Relaxed surfaces of CsRb2Ag3Bi2 (R-3m)

Miller indices refer to the conventional cell with roughly a = 6.6 Å, c = 22.9 Å. A slab's termination, or an adsorbate's site, needn't be the most stable one. Unless it was free, the lattice is the bulk crystal's, which may come from another functional.

A (0001) slab (12 Ag, 8 Bi, 4 Cs and 8 Rb atoms), relaxed in r2SCAN:
32
Lattice="6.5193 0 0 0 11.2917 0 0 0 32.0746" pbc="T T F"
Cs 0 0 8.76
Rb 0 7.322 10.023
Bi 3.26 9.469 9.971
Bi 0 3.708 10.056
Rb 3.26 2.116 10.196
Ag 3.26 7.636 12.114
Ag 1.703 10.337 12.144
Ag 4.816 10.337 12.144
Ag 0 1.903 12.183
Ag 1.562 4.667 12.175
Ag 4.958 4.667 12.175
Rb 3.26 1.883 14.126
Bi 3.26 5.693 14.133
Rb 0 7.529 14.094
Bi 0 11.244 14.173
Cs 0 3.786 16.011
Cs 3.26 9.388 16.064
Rb 0 -0.001 17.949
Bi 3.26 1.929 17.902
Bi 0 7.48 17.941
Rb 3.26 5.645 17.981
Ag 1.556 2.836 19.931
Ag 4.963 2.836 19.931
Ag 1.698 8.507 19.9
Ag 4.821 8.507 19.9
Ag 3.26 11.271 19.892
Ag 0 5.537 19.961
Rb 0 11.057 21.879
Bi 3.26 9.465 22.019
Bi 0 3.705 22.104
Rb 3.26 5.851 22.052
Cs 3.26 1.882 23.314

A (0001) slab (6 Ag, 4 Bi, 2 Cs and 4 Rb atoms), relaxed in r2SCAN with the first 8 atoms held:
16
Lattice="6.5193 0 0 -3.2596 5.6458 0 0 0 30.2171" pbc="T T F"
Ag 0 1.882 12.114
Ag -1.63 4.705 12.114
Ag 1.63 4.705 12.114
Rb 3.26 1.882 14.096
Bi 0 0 14.18
Cs 0 3.764 16.037
Bi 3.26 1.882 17.895
Rb 0 0 17.979
Cs 0 0 8.552
Bi 0 3.764 9.97
Rb 3.26 1.882 10.383
Ag -1.552 2.868 19.88
Ag 1.552 2.868 19.88
Ag 0 5.557 19.88
Bi 0 3.764 21.995
Rb 0 0 22.3
